Relaxed crystal structures

AuTaV2O8 (C2/m), relaxed in r2SCAN+U:
{"group": "C2/m", "cell": {"a": 9.271, "b": 5.602, "c": 8.728, "beta": 104.11}, "sites": [["Au", "2a", 0, 0, 0], ["Ta", "2c", 0, 0, 0.5], ["V", "4i", 0.3042, 0, 0.3024], ["O", "4i", 0.2113, 0, 0.1139], ["O", "4i", 0.1832, 0, 0.4232], ["O", "8j", 0.4154, 0.2522, 0.3438]]}

AlIrV2O8 (Cmm2), relaxed in r2SCAN+U:
{"group": "Cmm2", "cell": {"a": 6.466, "b": 6.354, "c": 5.656}, "sites": [["Al", "2a", 0, 0, 0], ["V", "2a", 0, 0, 0.5051], ["Ir", "2b", 0, 0.5, 0.2479], ["V", "2b", 0, 0.5, 0.7826], ["O", "4d", 0.2863, 0, 0.988], ["O", "4d", 0.306, 0, 0.5173], ["O", "4e", 0, 0.1885, 0.2567], ["O", "4e", 0, 0.1971, 0.7513]]}

AlIrV2O8 (C2/m), relaxed in r2SCAN+U:
{"group": "C2/m", "cell": {"a": 9.523, "b": 9.001, "c": 6.823, "beta": 106.61}, "sites": [["Ir", "4g", 0.5, 0.1782, 0], ["Al", "4i", 0.793, 0.5, 0.6349], ["V", "4h", 0.5, 0.2543, 0.5], ["V", "4i", 0.7293, 0.5, 0.1117], ["O", "8j", 0.5539, 0.1529, 0.3075], ["O", "4i", 0.8576, 0.5, 0.9441], ["O", "8j", 0.6387, 0.3419, 1.0423], ["O", "4i", 0.2979, 0, 0.3709], ["O", "8j", 0.6458, 0.3579, 0.6141]]}

AlIrV2O8 (C2/m), relaxed in r2SCAN+U:
{"group": "C2/m", "cell": {"a": 9.943, "b": 8.647, "c": 6.774, "beta": 106.38}, "sites": [["Al", "4g", 0.5, 0.1843, 0], ["Ir", "4i", 0.8001, 0.5, 0.6496], ["V", "4h", 0.5, 0.2512, 0.5], ["V", "4i", 0.7214, 0.5, 0.0951], ["O", "8j", 0.5392, 0.1534, 0.2861], ["O", "4i", 0.8654, 0.5, 0.9671], ["O", "8j", 0.6313, 0.3362, 0.0192], ["O", "4i", 0.2829, 0, 0.3527], ["O", "8j", 0.6457, 0.3502, 0.6049]]}
